Relaxed structures from a DFT study of the bcc Mo(110) / FeB-type TiSi(010) junction

They can include metastable forms and reference structures, such as a clean host or a free molecule. Learned potentials proposed many of the starting structures, and made any amorphous part.

The stack (70 Mo, 42 Si and 42 Ti atoms), relaxed in r2SCAN under constraints:
154
Lattice="8.1926 0 0 1.2128 11.9417 0 0 0 36" pbc="T T F"
Mo 1.506 0.426 6.5
Mo 4.519 1.279 6.5
Mo 7.531 2.132 6.5
Mo 2.351 2.985 6.5
Mo 5.364 3.838 6.5
Mo 8.376 4.691 6.5
Mo 3.196 5.544 6.5
Mo 6.209 6.397 6.5
Mo 1.029 7.25 6.5
Mo 4.042 8.103 6.5
Mo 7.054 8.956 6.5
Mo 1.874 9.809 6.5
Mo 4.887 10.662 6.5
Mo 7.899 11.515 6.5
Mo 0 0 8.731
Mo 3.013 0.853 8.731
Mo 6.025 1.706 8.731
Mo 0.845 2.559 8.731
Mo 3.858 3.412 8.731
Mo 6.87 4.265 8.731
Mo 1.69 5.118 8.731
Mo 4.703 5.971 8.731
Mo 7.715 6.824 8.731
Mo 2.535 7.677 8.731
Mo 5.548 8.53 8.731
Mo 8.56 9.383 8.731
Mo 3.38 10.236 8.731
Mo 6.393 11.089 8.731
Mo 1.509 0.434 10.959
Mo 4.525 1.286 10.964
Mo 7.536 2.138 10.965
Mo 2.358 2.995 10.967
Mo 5.37 3.842 10.973
Mo 8.373 4.702 10.975
Mo 3.197 5.537 10.975
Mo 6.206 6.398 10.974
Mo 1.024 7.25 10.97
Mo 4.044 8.09 10.971
Mo 7.051 8.95 10.967
Mo 1.869 9.8 10.964
Mo 4.881 10.66 10.955
Mo 7.898 11.515 10.963
Mo 3.363 10.218 13.15
Mo 3.039 0.856 13.162
Mo 6.034 1.726 13.211
Mo 0.86 2.59 13.173
Mo 3.884 3.414 13.242
Mo 6.858 4.268 13.221
Mo 1.681 5.142 13.194
Mo 4.697 5.951 13.227
Mo 7.7 6.839 13.227
Mo 2.52 7.66 13.215
Mo 5.542 8.548 13.194
Mo 8.54 9.351 13.204
Mo 6.404 11.082 13.175
Mo 1.23 11.93 13.161
Mo 1.549 0.437 15.272
Mo 7.929 11.494 15.345
Mo 4.628 1.28 15.431
Mo 7.638 2.134 15.381
Mo 2.379 2.985 15.375
Mo 8.393 4.767 15.399
Mo 3.179 5.506 15.45
Mo 6.059 6.407 15.368
Mo 3.979 8.105 15.382
Mo 1.851 9.788 15.415
Mo 4.868 10.681 15.383
Mo 0.915 7.266 15.544
Mo 6.993 8.966 15.493
Mo 5.478 3.739 15.649
Si 2.964 10.918 17.323
Si 6.339 11.293 17.346
Si 1.253 1.574 17.449
Si 2.574 7.771 17.491
Si 7.732 3.731 17.574
Si 4.607 5.235 17.555
Ti 6.725 1.365 17.738
Ti 3.687 2.599 17.7
Ti 1.778 5.228 17.726
Ti 7.046 6.461 17.673
Ti 5.034 9.137 17.715
Ti 8.588 9.698 17.678
Si 0.123 0.099 19.362
Si 3.036 9.279 19.425
Si 4.98 1.332 19.521
Ti 5.91 3.803 19.457
Si 3.247 4.233 19.532
Si 8.196 5.215 19.538
Ti 4.213 6.814 19.528
Si 6.526 8.193 19.458
Ti 4.021 11.754 19.486
Ti 1.027 2.761 19.618
Ti 0.939 7.617 19.567
Ti 7.22 10.792 19.705
Si 1.386 0.94 21.303
Ti 6.871 1.352 21.309
Si 4.568 4.986 21.335
Ti 6.742 6.383 21.336
Si 2.724 7.802 21.337
Ti 4.979 9.324 21.281
Ti 1.661 10.341 21.32
Ti 3.56 2.412 21.36
Si 7.7 3.806 21.352
Ti 1.831 5.362 21.354
Si 7.71 8.918 21.353
Si 5.759 11.815 21.369
Si 0.061 0.195 23.141
Ti 1.034 2.756 23.134
Si 6.34 8.166 23.15
Si 3.145 9.294 23.138
Ti 7.29 10.729 23.138
Si 5.056 1.348 23.156
Ti 5.913 3.779 23.158
Si 3.205 4.191 23.157
Si 8.189 5.309 23.153
Ti 4.18 6.752 23.155
Ti 0.876 7.744 23.151
Ti 3.98 11.74 23.151
Si 1.414 0.983 24.966
Ti 6.88 1.387 24.966
Ti 3.579 2.398 24.966
Si 7.748 3.823 24.966
Si 4.549 4.963 24.966
Ti 1.822 5.368 24.966
Ti 6.714 6.378 24.966
Si 2.69 7.804 24.966
Si 7.684 8.944 24.966
Ti 4.957 9.349 24.966
Ti 1.657 10.359 24.966
Si 5.825 11.784 24.966
Si 0.062 0.2 26.782
Si 5.056 1.34 26.782
Ti 1.032 2.766 26.782
Ti 5.924 3.776 26.782
Si 3.197 4.181 26.782
Si 8.191 5.321 26.782
Ti 4.167 6.746 26.782
Ti 0.867 7.757 26.782
Si 6.332 8.161 26.782
Si 3.134 9.301 26.782
Ti 7.302 10.727 26.782
Ti 4.002 11.737 26.782
Si 1.414 0.983 28.598
Ti 6.88 1.387 28.598
Ti 3.579 2.398 28.598
Si 7.748 3.823 28.598
Si 4.549 4.963 28.598
Ti 1.822 5.368 28.598
Ti 6.714 6.378 28.598
Si 2.69 7.804 28.598
Si 7.684 8.944 28.598
Ti 4.957 9.349 28.598
Ti 1.657 10.359 28.598
Si 5.825 11.784 28.598

The stack (69 Mo, 43 Si and 43 Ti atoms), relaxed in r2SCAN under constraints:
155
Lattice="8.1926 0 0 1.2128 11.9417 0 0 0 36" pbc="T T F"
Mo 1.506 0.426 6.5
Mo 4.519 1.279 6.5
Mo 7.531 2.132 6.5
Mo 2.351 2.985 6.5
Mo 5.364 3.838 6.5
Mo 8.376 4.691 6.5
Mo 3.196 5.544 6.5
Mo 6.209 6.397 6.5
Mo 1.029 7.25 6.5
Mo 4.042 8.103 6.5
Mo 7.054 8.956 6.5
Mo 1.874 9.809 6.5
Mo 4.887 10.662 6.5
Mo 7.899 11.515 6.5
Mo 0 0 8.731
Mo 3.013 0.853 8.731
Mo 6.025 1.706 8.731
Mo 0.845 2.559 8.731
Mo 3.858 3.412 8.731
Mo 6.87 4.265 8.731
Mo 1.69 5.118 8.731
Mo 4.703 5.971 8.731
Mo 7.715 6.824 8.731
Mo 2.535 7.677 8.731
Mo 5.548 8.53 8.731
Mo 8.56 9.383 8.731
Mo 3.38 10.236 8.731
Mo 6.393 11.089 8.731
Mo 5.369 3.838 10.948
Mo 1.498 0.423 10.97
Mo 4.511 1.276 10.96
Mo 7.537 2.129 10.966
Mo 2.348 2.99 10.97
Mo 8.383 4.704 10.967
Mo 3.203 5.553 10.966
Mo 6.221 6.407 10.969
Mo 1.038 7.253 10.963
Mo 4.048 8.104 10.96
Mo 7.071 8.953 10.978
Mo 1.881 9.809 10.971
Mo 4.872 10.656 10.979
Mo 7.893 11.51 10.958
Mo 6.035 1.711 13.148
Mo 2.995 0.831 13.2
Mo 0.841 2.564 13.206
Mo 3.841 3.405 13.153
Mo 6.882 4.278 13.172
Mo 1.692 5.135 13.203
Mo 4.732 5.958 13.152
Mo 7.725 6.84 13.241
Mo 2.512 7.692 13.197
Mo 5.556 8.541 13.18
Mo 8.592 9.374 13.207
Mo 6.371 11.069 13.172
Mo 9.401 11.926 13.207
Mo 3.371 10.242 13.259
Mo 4.534 1.265 15.271
Mo 5.39 3.859 15.307
Mo 4.126 7.981 15.287
Mo 7.784 11.479 15.305
Mo 7.53 2.175 15.409
Mo 2.355 3.013 15.444
Mo 8.418 4.756 15.425
Mo 3.206 5.522 15.389
Mo 7.096 8.953 15.4
Mo 1.521 0.469 15.507
Mo 6.26 6.4 15.489
Mo 1.179 7.349 15.569
Mo 4.718 10.606 15.592
Si 2.916 9.102 17.054
Si 7.832 0.29 17.241
Si 8.809 9.699 17.193
Si 5.517 8.392 17.324
Si 3.235 1.261 17.381
Ti 5.862 1.743 17.449
Si 6.754 4.408 17.35
Si 1.666 5.007 17.491
Ti 4.012 3.789 17.581
Ti 0.66 2.63 17.831
Ti 6.391 10.899 17.805
Ti 3.522 6.762 17.938
Ti 7.866 7.195 17.857
Ti 2.977 11.364 18.171
Si 7.858 9.364 19.525
Si 4.82 5.357 19.614
Si 1.511 6.488 19.61
Ti 2.35 8.955 19.62
Ti 7.576 0.035 19.73
Ti 4.303 1.005 19.749
Si 6.606 2.514 19.676
Si 4.674 10.386 19.659
Si 1.66 1.411 19.754
Ti 2.502 4.029 19.831
Ti 7.51 4.95 19.763
Ti 5.687 7.929 19.797
Si 6.129 1.064 21.527
Si 2.95 2.193 21.548
Ti 8.412 2.608 21.535
Ti 5.107 3.606 21.517
Si 1.072 5.075 21.548
Si 6.057 6.131 21.513
Ti 3.345 6.553 21.491
Ti 8.214 7.583 21.456
Si 4.18 9.008 21.499
Si 9.176 10.122 21.451
Ti 6.479 10.539 21.478
Ti 3.183 11.548 21.515
Ti 4.305 0.987 23.338
Si 1.581 1.397 23.337
Si 6.578 2.538 23.334
Ti 2.541 3.979 23.333
Ti 7.437 4.983 23.33
Si 4.713 5.385 23.331
Si 1.515 6.549 23.327
Ti 5.683 7.947 23.312
Ti 2.376 8.98 23.307
Si 7.859 9.362 23.304
Si 4.66 10.491 23.323
Ti 8.82 11.919 23.311
Si 6.13 1.046 25.144
Si 2.931 2.186 25.144
Ti 8.397 2.591 25.144
Ti 5.096 3.601 25.144
Si 1.072 5.027 25.144
Si 6.067 6.167 25.144
Ti 3.339 6.572 25.144
Ti 8.232 7.582 25.144
Si 4.208 9.008 25.144
Si 9.202 10.148 25.144
Ti 6.475 10.552 25.144
Ti 3.174 11.563 25.144
Ti 4.306 0.999 26.96
Si 1.579 1.404 26.96
Si 6.573 2.544 26.96
Ti 2.549 3.969 26.96
Ti 7.441 4.98 26.96
Si 4.714 5.385 26.96
Si 1.516 6.525 26.96
Ti 5.684 7.95 26.96
Ti 2.384 8.96 26.96
Si 7.849 9.365 26.96
Si 4.651 10.505 26.96
Ti 8.82 11.931 26.96
Si 6.13 1.046 28.776
Si 2.931 2.186 28.776
Ti 8.397 2.591 28.776
Ti 5.096 3.601 28.776
Si 1.072 5.027 28.776
Si 6.067 6.167 28.776
Ti 3.339 6.572 28.776
Ti 8.232 7.582 28.776
Si 4.208 9.008 28.776
Si 9.202 10.148 28.776
Ti 6.475 10.552 28.776
Ti 3.174 11.563 28.776

One of the parted halves (70 Mo atoms), relaxed in r2SCAN with the first 28 atoms held:
70
Lattice="8.1926 0 0 1.2128 11.9417 0 0 0 36" pbc="T T F"
Mo 1.506 0.426 6.5
Mo 4.519 1.279 6.5
Mo 7.531 2.132 6.5
Mo 2.351 2.985 6.5
Mo 5.364 3.838 6.5
Mo 8.376 4.691 6.5
Mo 3.196 5.544 6.5
Mo 6.209 6.397 6.5
Mo 1.029 7.25 6.5
Mo 4.042 8.103 6.5
Mo 7.054 8.956 6.5
Mo 1.874 9.809 6.5
Mo 4.887 10.662 6.5
Mo 7.899 11.515 6.5
Mo 0 0 8.731
Mo 3.013 0.853 8.731
Mo 6.025 1.706 8.731
Mo 0.845 2.559 8.731
Mo 3.858 3.412 8.731
Mo 6.87 4.265 8.731
Mo 1.69 5.118 8.731
Mo 4.703 5.971 8.731
Mo 7.715 6.824 8.731
Mo 2.535 7.677 8.731
Mo 5.548 8.53 8.731
Mo 8.56 9.383 8.731
Mo 3.38 10.236 8.731
Mo 6.393 11.089 8.731
Mo 1.506 0.426 10.964
Mo 4.518 1.28 10.964
Mo 7.531 2.132 10.964
Mo 2.351 2.986 10.964
Mo 5.364 3.838 10.964
Mo 8.376 4.691 10.964
Mo 3.196 5.544 10.964
Mo 6.209 6.397 10.964
Mo 1.029 7.25 10.964
Mo 4.041 8.103 10.964
Mo 7.054 8.956 10.964
Mo 1.874 9.809 10.964
Mo 4.886 10.662 10.964
Mo 7.899 11.515 10.964
Mo 0 0 13.209
Mo 3.012 0.853 13.209
Mo 6.025 1.706 13.209
Mo 0.845 2.559 13.209
Mo 3.857 3.412 13.209
Mo 6.87 4.265 13.209
Mo 1.69 5.118 13.209
Mo 4.702 5.971 13.209
Mo 7.715 6.824 13.209
Mo 2.535 7.677 13.209
Mo 5.548 8.529 13.209
Mo 8.56 9.383 13.209
Mo 3.38 10.235 13.209
Mo 6.393 11.089 13.209
Mo 1.505 0.427 15.329
Mo 4.519 1.278 15.329
Mo 7.531 2.132 15.329
Mo 2.351 2.984 15.329
Mo 5.363 3.838 15.329
Mo 8.377 4.691 15.329
Mo 3.195 5.545 15.329
Mo 6.209 6.397 15.33
Mo 1.028 7.25 15.329
Mo 4.041 8.102 15.329
Mo 7.053 8.957 15.329
Mo 1.874 9.809 15.329
Mo 4.885 10.662 15.329
Mo 7.899 11.515 15.329

One of the parted halves (42 Si and 42 Ti atoms), relaxed in r2SCAN with the first 36 atoms held:
84
Lattice="8.1926 0 0 1.2128 11.9417 0 0 0 36" pbc="T T F"
Si 3.945 0.76 24.94
Si 0.746 1.9 24.94
Ti 6.212 2.305 24.94
Ti 2.911 3.315 24.94
Si 7.08 4.741 24.94
Si 3.881 5.881 24.94
Ti 1.154 6.285 24.94
Ti 6.046 7.296 24.94
Si 2.022 8.721 24.94
Si 7.016 9.861 24.94
Ti 4.289 10.266 24.94
Ti 9.181 11.276 24.94
Ti 2.121 0.713 26.756
Si 7.587 1.118 26.756
Si 4.388 2.258 26.756
Ti 8.557 3.683 26.756
Ti 5.256 4.694 26.756
Si 2.529 5.098 26.756
Si 7.523 6.238 26.756
Ti 3.499 7.664 26.756
Ti 8.391 8.674 26.756
Si 5.664 9.079 26.756
Si 2.466 10.219 26.756
Ti 6.634 11.644 26.756
Si 3.945 0.76 28.572
Si 0.746 1.9 28.572
Ti 6.212 2.305 28.572
Ti 2.911 3.315 28.572
Si 7.08 4.741 28.572
Si 3.881 5.881 28.572
Ti 1.154 6.285 28.572
Ti 6.046 7.296 28.572
Si 2.022 8.721 28.572
Si 7.016 9.861 28.572
Ti 4.289 10.266 28.572
Ti 9.181 11.276 28.572
Si 4.028 0.935 17.582
Si 0.595 1.779 17.582
Si 7.164 4.916 17.583
Si 3.731 5.76 17.584
Si 2.104 8.898 17.582
Si 6.865 9.741 17.584
Ti 2.841 3.278 17.849
Ti 1.175 6.363 17.85
Ti 4.308 10.344 17.849
Ti 6.231 2.382 17.85
Ti 5.976 7.258 17.851
Ti 9.11 11.239 17.851
Ti 2.1 0.706 19.445
Ti 8.56 3.706 19.445
Ti 5.236 4.686 19.445
Ti 3.502 7.687 19.445
Ti 8.37 8.667 19.444
Ti 6.638 11.668 19.445
Si 7.593 1.133 19.522
Si 4.376 2.249 19.522
Si 2.535 5.112 19.522
Si 7.512 6.23 19.522
Si 5.669 9.094 19.522
Si 2.455 10.21 19.522
Si 3.936 0.754 21.308
Si 0.751 1.91 21.308
Ti 6.208 2.299 21.32
Ti 2.916 3.32 21.32
Si 7.072 4.734 21.308
Si 3.886 5.89 21.308
Ti 1.151 6.28 21.32
Ti 6.051 7.3 21.319
Si 2.014 8.715 21.308
Si 7.021 9.871 21.308
Ti 4.286 10.261 21.32
Ti 9.187 11.281 21.319
Ti 2.114 0.703 23.119
Si 7.596 1.125 23.128
Si 4.383 2.247 23.128
Ti 8.566 3.693 23.119
Ti 5.25 4.683 23.119
Si 2.538 5.106 23.128
Si 7.519 6.228 23.128
Ti 3.508 7.673 23.119
Ti 8.385 8.664 23.119
Si 5.674 9.086 23.128
Si 2.461 10.208 23.128
Ti 6.643 11.654 23.119
